Relaxed structures from a DFT study of LiNbO3 (R3c); LiNbO3-type structure, in compression along [10-10]

They can include metastable forms, forms that only their symmetry keeps from distorting, and reference structures, such as a clean host or a free molecule. Many lattices were held, and may come from another functional.

The crystal (LiNbO3), relaxed in r2SCAN with its compressive strain held at 0.8% and its other strains free:
{"group": "Cc", "cell": {"a": 8.825, "b": 5.146, "c": 5.496, "beta": 122.45}, "sites": [["Li", "4a", 0.4674, 0.251, 0.1523], ["Nb", "4a", 0.2514, 0.2512, 0.5006], ["O", "4a", 0.0148, 0.1223, 0.3122], ["O", "4a", 0.2086, 0.4282, 0.8117], ["O", "4a", 0.3368, 0.0567, 0.3102]]}

The crystal (LiNbO3), relaxed in r2SCAN with its compressive strain held at 2% and its other strains free:
{"group": "Cc", "cell": {"a": 8.718, "b": 5.16, "c": 5.491, "beta": 122.12}, "sites": [["Li", "4a", 0.4667, 0.2518, 0.1508], ["Nb", "4a", 0.253, 0.2527, 0.5011], ["O", "4a", 0.0144, 0.1212, 0.3138], ["O", "4a", 0.2075, 0.4279, 0.8122], ["O", "4a", 0.3374, 0.0575, 0.3092]]}

The crystal (LiNbO3), relaxed in r2SCAN with its compressive strain held at 4% and its other strains free:
{"group": "Cc", "cell": {"a": 8.541, "b": 5.184, "c": 5.485, "beta": 121.54}, "sites": [["Li", "4a", 0.4653, 0.2537, 0.1482], ["Nb", "4a", 0.2559, 0.2552, 0.5018], ["O", "4a", 0.0139, 0.1194, 0.3164], ["O", "4a", 0.2056, 0.4275, 0.8131], ["O", "4a", 0.3384, 0.0587, 0.3075]]}

The crystal (LiNbO3), relaxed in r2SCAN with its compressive strain held at 6% and its other strains free:
{"group": "Cc", "cell": {"a": 8.363, "b": 5.205, "c": 5.479, "beta": 120.86}, "sites": [["Li", "4a", 0.4636, 0.2558, 0.1452], ["Nb", "4a", 0.2584, 0.2573, 0.5027], ["O", "4a", 0.0137, 0.1169, 0.3189], ["O", "4a", 0.2037, 0.4275, 0.8141], ["O", "4a", 0.3395, 0.0595, 0.3061]]}

The crystal (LiNbO3), relaxed in r2SCAN with its compressive strain held at 8% and its other strains free:
{"group": "Cc", "cell": {"a": 8.185, "b": 5.223, "c": 5.476, "beta": 120.18}, "sites": [["Li", "4a", 0.4616, 0.2575, 0.1422], ["Nb", "4a", 0.2609, 0.259, 0.5033], ["O", "4a", 0.0138, 0.1143, 0.3215], ["O", "4a", 0.2017, 0.4279, 0.8148], ["O", "4a", 0.341, 0.0593, 0.3052]]}

The crystal (LiNbO3), relaxed in r2SCAN with its compressive strain held at 10% and its other strains free:
{"group": "Cc", "cell": {"a": 8.007, "b": 5.239, "c": 5.477, "beta": 119.49}, "sites": [["Li", "4a", 0.459, 0.2583, 0.1378], ["Nb", "4a", 0.2636, 0.2604, 0.5044], ["O", "4a", 0.0142, 0.111, 0.3243], ["O", "4a", 0.1997, 0.4288, 0.8155], ["O", "4a", 0.3425, 0.0585, 0.305]]}

The crystal (LiNbO3), relaxed in r2SCAN with its compressive strain held at 12% and its other strains free:
{"group": "Cc", "cell": {"a": 7.829, "b": 5.256, "c": 5.483, "beta": 118.85}, "sites": [["Li", "4a", 0.4557, 0.2566, 0.1323], ["Nb", "4a", 0.267, 0.2622, 0.5058], ["O", "4a", 0.0148, 0.1078, 0.3275], ["O", "4a", 0.1974, 0.4303, 0.8156], ["O", "4a", 0.344, 0.0563, 0.3058]]}

The crystal (LiNbO3), relaxed in r2SCAN with its compressive strain held at 14% and its other strains free:
{"group": "Cc", "cell": {"a": 7.651, "b": 5.27, "c": 5.491, "beta": 118.19}, "sites": [["Li", "4a", 0.4512, 0.2542, 0.1249], ["Nb", "4a", 0.2709, 0.2636, 0.5079], ["O", "4a", 0.016, 0.1042, 0.3313], ["O", "4a", 0.1951, 0.4322, 0.8157], ["O", "4a", 0.3458, 0.0539, 0.3072]]}

The crystal (LiNbO3), relaxed in r2SCAN with its compressive strain held at 16% and its other strains free:
{"group": "Cc", "cell": {"a": 7.473, "b": 5.283, "c": 5.5, "beta": 117.54}, "sites": [["Li", "4a", 0.4459, 0.2502, 0.1171], ["Nb", "4a", 0.2754, 0.2652, 0.5103], ["O", "4a", 0.0175, 0.1009, 0.3359], ["O", "4a", 0.1928, 0.4346, 0.8154], ["O", "4a", 0.3473, 0.0512, 0.3083]]}

The crystal (LiNbO3), relaxed in r2SCAN with its compressive strain held at 18% and its other strains free:
{"group": "Cc", "cell": {"a": 7.295, "b": 5.301, "c": 5.511, "beta": 116.9}, "sites": [["Li", "4a", 0.4405, 0.2476, 0.1091], ["Nb", "4a", 0.2809, 0.2669, 0.5129], ["O", "4a", 0.0191, 0.099, 0.3419], ["O", "4a", 0.1904, 0.438, 0.8144], ["O", "4a", 0.3481, 0.0487, 0.3087]]}

The crystal (LiNbO3), relaxed in r2SCAN with its compressive strain held at 20% and its other strains free:
{"group": "Cc", "cell": {"a": 7.117, "b": 5.321, "c": 5.524, "beta": 116.33}, "sites": [["Li", "4a", 0.4342, 0.2428, 0.1013], ["Nb", "4a", 0.2879, 0.2684, 0.5162], ["O", "4a", 0.0216, 0.0967, 0.3516], ["O", "4a", 0.1871, 0.4447, 0.8095], ["O", "4a", 0.3482, 0.0457, 0.3084]]}

The crystal (LiNbO3), relaxed in r2SCAN with its compressive strain held at 21% and its other strains free:
{"group": "Cc", "cell": {"a": 7.028, "b": 5.327, "c": 5.535, "beta": 115.99}, "sites": [["Li", "4a", 0.4298, 0.2369, 0.0964], ["Nb", "4a", 0.2934, 0.2687, 0.5192], ["O", "4a", 0.0239, 0.0959, 0.3621], ["O", "4a", 0.1837, 0.4544, 0.7997], ["O", "4a", 0.3482, 0.0426, 0.3095]]}

The crystal (LiNbO3), relaxed in r2SCAN with its compressive strain held at 22.5% and its other strains free:
{"group": "Cc", "cell": {"a": 6.895, "b": 5.336, "c": 5.558, "beta": 115.5}, "sites": [["Li", "4a", 0.4231, 0.2269, 0.0894], ["Nb", "4a", 0.303, 0.2696, 0.5254], ["O", "4a", 0.0275, 0.0958, 0.3798], ["O", "4a", 0.1781, 0.472, 0.7815], ["O", "4a", 0.3474, 0.0383, 0.3109]]}

The crystal (LiNbO3), relaxed in r2SCAN with its compressive strain held at 22% and its other strains free:
{"group": "Cc", "cell": {"a": 6.939, "b": 5.337, "c": 5.551, "beta": 115.72}, "sites": [["Li", "4a", 0.4248, 0.2302, 0.0904], ["Nb", "4a", 0.299, 0.2695, 0.5226], ["O", "4a", 0.0263, 0.096, 0.3722], ["O", "4a", 0.1808, 0.4631, 0.7913], ["O", "4a", 0.348, 0.0405, 0.3105]]}

The crystal (LiNbO3), relaxed in PBEsol with its compressive strain held at 0.8% and its other strains free:
{"group": "Cc", "cell": {"a": 8.824, "b": 5.145, "c": 5.479, "beta": 122.56}, "sites": [["Li", "4a", 0.4679, 0.2507, 0.1543], ["Nb", "4a", 0.2521, 0.2512, 0.5028], ["O", "4a", 0.0143, 0.1239, 0.3108], ["O", "4a", 0.2091, 0.4288, 0.8102], ["O", "4a", 0.3356, 0.0554, 0.3089]]}

The crystal (LiNbO3), relaxed in PBEsol with its compressive strain held at 2% and its other strains free:
{"group": "Cc", "cell": {"a": 8.717, "b": 5.16, "c": 5.475, "beta": 122.22}, "sites": [["Li", "4a", 0.4674, 0.2521, 0.1529], ["Nb", "4a", 0.2539, 0.2528, 0.5032], ["O", "4a", 0.0139, 0.1229, 0.3127], ["O", "4a", 0.2079, 0.4285, 0.8107], ["O", "4a", 0.3359, 0.0563, 0.3075]]}

The crystal (LiNbO3), relaxed in PBEsol with its compressive strain held at 4% and its other strains free:
{"group": "Cc", "cell": {"a": 8.539, "b": 5.18, "c": 5.466, "beta": 121.58}, "sites": [["Li", "4a", 0.466, 0.2537, 0.1502], ["Nb", "4a", 0.2566, 0.2552, 0.504], ["O", "4a", 0.0136, 0.1205, 0.3153], ["O", "4a", 0.2058, 0.4278, 0.8116], ["O", "4a", 0.337, 0.0573, 0.3059]]}

The crystal (LiNbO3), relaxed in PBEsol with its compressive strain held at 6% and its other strains free:
{"group": "Cc", "cell": {"a": 8.361, "b": 5.199, "c": 5.46, "beta": 120.9}, "sites": [["Li", "4a", 0.4643, 0.2552, 0.147], ["Nb", "4a", 0.2592, 0.2573, 0.5046], ["O", "4a", 0.0135, 0.1178, 0.3182], ["O", "4a", 0.2037, 0.4277, 0.8125], ["O", "4a", 0.3383, 0.0578, 0.3047]]}

The crystal (LiNbO3), relaxed in PBEsol with its compressive strain held at 8% and its other strains free:
{"group": "Cc", "cell": {"a": 8.183, "b": 5.217, "c": 5.458, "beta": 120.22}, "sites": [["Li", "4a", 0.4618, 0.2564, 0.1428], ["Nb", "4a", 0.2617, 0.2591, 0.5053], ["O", "4a", 0.0139, 0.1146, 0.321], ["O", "4a", 0.2017, 0.4281, 0.8133], ["O", "4a", 0.3399, 0.0573, 0.3045]]}

The crystal (LiNbO3), relaxed in PBEsol with its compressive strain held at 10% and its other strains free:
{"group": "Cc", "cell": {"a": 8.005, "b": 5.233, "c": 5.461, "beta": 119.53}, "sites": [["Li", "4a", 0.4583, 0.2569, 0.1374], ["Nb", "4a", 0.2645, 0.2605, 0.5063], ["O", "4a", 0.0145, 0.1111, 0.3237], ["O", "4a", 0.1999, 0.4288, 0.8143], ["O", "4a", 0.3418, 0.0559, 0.3053]]}

The crystal (LiNbO3), relaxed in PBEsol with its compressive strain held at 12% and its other strains free:
{"group": "Cc", "cell": {"a": 7.827, "b": 5.246, "c": 5.462, "beta": 118.85}, "sites": [["Li", "4a", 0.4546, 0.2568, 0.1312], ["Nb", "4a", 0.2677, 0.262, 0.5078], ["O", "4a", 0.0153, 0.1074, 0.3273], ["O", "4a", 0.1977, 0.43, 0.8149], ["O", "4a", 0.3437, 0.0543, 0.3058]]}

The crystal (LiNbO3), relaxed in PBEsol with its compressive strain held at 14% and its other strains free:
{"group": "Cc", "cell": {"a": 7.649, "b": 5.258, "c": 5.465, "beta": 118.17}, "sites": [["Li", "4a", 0.4509, 0.2552, 0.1253], ["Nb", "4a", 0.2717, 0.2634, 0.5095], ["O", "4a", 0.0163, 0.104, 0.3317], ["O", "4a", 0.1951, 0.4319, 0.8145], ["O", "4a", 0.345, 0.0521, 0.3059]]}

The crystal (LiNbO3), relaxed in PBEsol with its compressive strain held at 16% and its other strains free:
{"group": "Cc", "cell": {"a": 7.472, "b": 5.27, "c": 5.476, "beta": 117.55}, "sites": [["Li", "4a", 0.4467, 0.2525, 0.1189], ["Nb", "4a", 0.2763, 0.2646, 0.5115], ["O", "4a", 0.0175, 0.1005, 0.3367], ["O", "4a", 0.1923, 0.4351, 0.8134], ["O", "4a", 0.3463, 0.0494, 0.3065]]}

The crystal (LiNbO3), relaxed in PBEsol with its compressive strain held at 18% and its other strains free:
{"group": "Cc", "cell": {"a": 7.294, "b": 5.283, "c": 5.492, "beta": 116.94}, "sites": [["Li", "4a", 0.442, 0.2491, 0.112], ["Nb", "4a", 0.2819, 0.2659, 0.5141], ["O", "4a", 0.0192, 0.0973, 0.343], ["O", "4a", 0.1891, 0.4394, 0.8114], ["O", "4a", 0.3469, 0.0462, 0.3066]]}

The crystal (LiNbO3), relaxed in PBEsol with its compressive strain held at 20% and its other strains free:
{"group": "Cc", "cell": {"a": 7.116, "b": 5.291, "c": 5.51, "beta": 116.39}, "sites": [["Li", "4a", 0.4358, 0.2449, 0.1042], ["Nb", "4a", 0.2886, 0.2665, 0.5174], ["O", "4a", 0.0216, 0.0936, 0.3523], ["O", "4a", 0.1854, 0.4467, 0.806], ["O", "4a", 0.3475, 0.0423, 0.3072]]}

The crystal (LiNbO3), relaxed in PBEsol with its compressive strain held at 22% and its other strains free:
{"group": "Cc", "cell": {"a": 6.938, "b": 5.295, "c": 5.528, "beta": 115.78}, "sites": [["Li", "4a", 0.4279, 0.2355, 0.0967], ["Nb", "4a", 0.3007, 0.2669, 0.5249], ["O", "4a", 0.0257, 0.0897, 0.3726], ["O", "4a", 0.1779, 0.4685, 0.7837], ["O", "4a", 0.3469, 0.0349, 0.3091]]}

The crystal (LiNbO3), relaxed in PBEsol with its compressive strain held at 21% and its other strains free:
{"group": "Cc", "cell": {"a": 7.027, "b": 5.296, "c": 5.519, "beta": 116.12}, "sites": [["Li", "4a", 0.4314, 0.2413, 0.0998], ["Nb", "4a", 0.2935, 0.2669, 0.5202], ["O", "4a", 0.0235, 0.0917, 0.3601], ["O", "4a", 0.1828, 0.4544, 0.7986], ["O", "4a", 0.3478, 0.0394, 0.3083]]}

The crystal (LiNbO3), relaxed in RPBE with its compressive strain held at 0.8% and its other strains free:
{"group": "Cc", "cell": {"a": 9.021, "b": 5.265, "c": 5.621, "beta": 122.62}, "sites": [["Li", "4a", 0.0324, 0.2508, 0.847], ["Nb", "4a", 0.2495, 0.2517, 0.5036], ["O", "4a", 0.1675, 0.0568, 0.6892], ["O", "4a", 0.2881, 0.4342, 0.1866], ["O", "4a", 0.4834, 0.1305, 0.6865]]}

The crystal (LiNbO3), relaxed in RPBE with its compressive strain held at 2% and its other strains free:
{"group": "Cc", "cell": {"a": 8.912, "b": 5.287, "c": 5.626, "beta": 122.49}, "sites": [["Li", "4a", 0.0322, 0.2529, 0.8475], ["Nb", "4a", 0.2471, 0.2539, 0.5032], ["O", "4a", 0.1675, 0.0593, 0.6915], ["O", "4a", 0.2896, 0.4339, 0.1862], ["O", "4a", 0.4846, 0.1305, 0.6846]]}

The crystal (LiNbO3), relaxed in RPBE with its compressive strain held at 4% and its other strains free:
{"group": "Cc", "cell": {"a": 8.73, "b": 5.315, "c": 5.622, "beta": 122.01}, "sites": [["Li", "4a", 0.4671, 0.2545, 0.151], ["Nb", "4a", 0.256, 0.2568, 0.4976], ["O", "4a", 0.0142, 0.1291, 0.3179], ["O", "4a", 0.2083, 0.4333, 0.8145], ["O", "4a", 0.3334, 0.0622, 0.3061]]}

The crystal (LiNbO3), relaxed in RPBE with its compressive strain held at 6% and its other strains free:
{"group": "Cc", "cell": {"a": 8.548, "b": 5.338, "c": 5.615, "beta": 121.35}, "sites": [["Li", "4a", 0.4658, 0.2557, 0.1487], ["Nb", "4a", 0.2582, 0.2589, 0.498], ["O", "4a", 0.0138, 0.127, 0.3202], ["O", "4a", 0.2064, 0.4328, 0.8155], ["O", "4a", 0.3349, 0.064, 0.3046]]}

The crystal (LiNbO3), relaxed in RPBE with its compressive strain held at 8% and its other strains free:
{"group": "Cc", "cell": {"a": 8.367, "b": 5.363, "c": 5.614, "beta": 120.71}, "sites": [["Li", "4a", 0.4641, 0.2574, 0.1459], ["Nb", "4a", 0.2605, 0.2608, 0.4984], ["O", "4a", 0.0135, 0.1249, 0.323], ["O", "4a", 0.2044, 0.4333, 0.8163], ["O", "4a", 0.3365, 0.0654, 0.3035]]}

The crystal (LiNbO3), relaxed in RPBE with its compressive strain held at 10% and its other strains free:
{"group": "Cc", "cell": {"a": 8.185, "b": 5.386, "c": 5.615, "beta": 120.02}, "sites": [["Li", "4a", 0.4617, 0.2587, 0.1422], ["Nb", "4a", 0.2627, 0.2621, 0.4989], ["O", "4a", 0.0136, 0.1221, 0.3257], ["O", "4a", 0.2026, 0.4342, 0.8172], ["O", "4a", 0.3384, 0.0657, 0.3031]]}

The crystal (LiNbO3), relaxed in RPBE with its compressive strain held at 12% and its other strains free:
{"group": "Cc", "cell": {"a": 8.003, "b": 5.403, "c": 5.622, "beta": 119.39}, "sites": [["Li", "4a", 0.4586, 0.2597, 0.137], ["Nb", "4a", 0.2656, 0.2632, 0.5001], ["O", "4a", 0.0139, 0.1191, 0.3284], ["O", "4a", 0.2006, 0.4354, 0.8183], ["O", "4a", 0.3403, 0.0651, 0.3032]]}

The crystal (LiNbO3), relaxed in RPBE with its compressive strain held at 14% and its other strains free:
{"group": "Cc", "cell": {"a": 7.821, "b": 5.419, "c": 5.632, "beta": 118.76}, "sites": [["Li", "4a", 0.4548, 0.2596, 0.1309], ["Nb", "4a", 0.2688, 0.264, 0.5017], ["O", "4a", 0.0145, 0.1156, 0.3314], ["O", "4a", 0.1986, 0.4374, 0.819], ["O", "4a", 0.3423, 0.0632, 0.3041]]}

The crystal (LiNbO3), relaxed in RPBE with its compressive strain held at 16% and its other strains free:
{"group": "Cc", "cell": {"a": 7.639, "b": 5.436, "c": 5.645, "beta": 118.16}, "sites": [["Li", "4a", 0.4498, 0.2571, 0.1242], ["Nb", "4a", 0.2725, 0.2644, 0.5033], ["O", "4a", 0.0155, 0.1121, 0.3348], ["O", "4a", 0.1967, 0.4402, 0.8193], ["O", "4a", 0.3445, 0.0606, 0.3054]]}

The crystal (LiNbO3), relaxed in RPBE with its compressive strain held at 18% and its other strains free:
{"group": "Cc", "cell": {"a": 7.457, "b": 5.461, "c": 5.664, "beta": 117.6}, "sites": [["Li", "4a", 0.4443, 0.2531, 0.1164], ["Nb", "4a", 0.2772, 0.2649, 0.5055], ["O", "4a", 0.0169, 0.1098, 0.3401], ["O", "4a", 0.1945, 0.4446, 0.8189], ["O", "4a", 0.3461, 0.058, 0.3061]]}

The crystal (LiNbO3), relaxed in RPBE with its compressive strain held at 20% and its other strains free:
{"group": "Cc", "cell": {"a": 7.275, "b": 5.503, "c": 5.689, "beta": 117.11}, "sites": [["Li", "4a", 0.4373, 0.2462, 0.1067], ["Nb", "4a", 0.2832, 0.2657, 0.5083], ["O", "4a", 0.019, 0.1097, 0.3482], ["O", "4a", 0.1924, 0.4509, 0.8172], ["O", "4a", 0.347, 0.0558, 0.3066]]}

The crystal (LiNbO3), relaxed in RPBE with its compressive strain held at 19% and its other strains free:
{"group": "Cc", "cell": {"a": 7.366, "b": 5.479, "c": 5.68, "beta": 117.36}, "sites": [["Li", "4a", 0.4412, 0.2506, 0.1112], ["Nb", "4a", 0.2803, 0.2653, 0.507], ["O", "4a", 0.0178, 0.1099, 0.3444], ["O", "4a", 0.1932, 0.4475, 0.8183], ["O", "4a", 0.3464, 0.0573, 0.306]]}

The crystal (LiNbO3), relaxed in RPBE with its compressive strain held at 19.5% and its other strains free:
{"group": "Cc", "cell": {"a": 7.321, "b": 5.49, "c": 5.686, "beta": 117.2}, "sites": [["Li", "4a", 0.4392, 0.2484, 0.1082], ["Nb", "4a", 0.2818, 0.2657, 0.5079], ["O", "4a", 0.0186, 0.1102, 0.3466], ["O", "4a", 0.1927, 0.449, 0.818], ["O", "4a", 0.3466, 0.0567, 0.3062]]}

The crystal (LiNbO3), relaxed in RPBE with its compressive strain held at 18.5% and its other strains free:
{"group": "Cc", "cell": {"a": 7.412, "b": 5.471, "c": 5.673, "beta": 117.48}, "sites": [["Li", "4a", 0.4428, 0.2519, 0.1136], ["Nb", "4a", 0.2788, 0.2652, 0.5063], ["O", "4a", 0.0174, 0.1101, 0.3426], ["O", "4a", 0.1938, 0.4461, 0.8186], ["O", "4a", 0.3462, 0.0579, 0.3059]]}

The crystal (LiNbO3), relaxed in RPBE with its compressive strain held at 17% and its other strains free:
{"group": "Cc", "cell": {"a": 7.548, "b": 5.447, "c": 5.653, "beta": 117.84}, "sites": [["Li", "4a", 0.4471, 0.2551, 0.1206], ["Nb", "4a", 0.2746, 0.2645, 0.5042], ["O", "4a", 0.0163, 0.1109, 0.3372], ["O", "4a", 0.1956, 0.4423, 0.8192], ["O", "4a", 0.3455, 0.0593, 0.3058]]}

The crystal (LiNbO3), relaxed in RPBE with its compressive strain held at 17.5% and its other strains free:
{"group": "Cc", "cell": {"a": 7.503, "b": 5.473, "c": 5.659, "beta": 117.67}, "sites": [["Li", "4a", 0.4434, 0.2478, 0.1134], ["Nb", "4a", 0.2766, 0.2666, 0.5056], ["O", "4a", 0.0174, 0.1134, 0.341], ["O", "4a", 0.1955, 0.443, 0.8192], ["O", "4a", 0.3461, 0.0593, 0.3078]]}
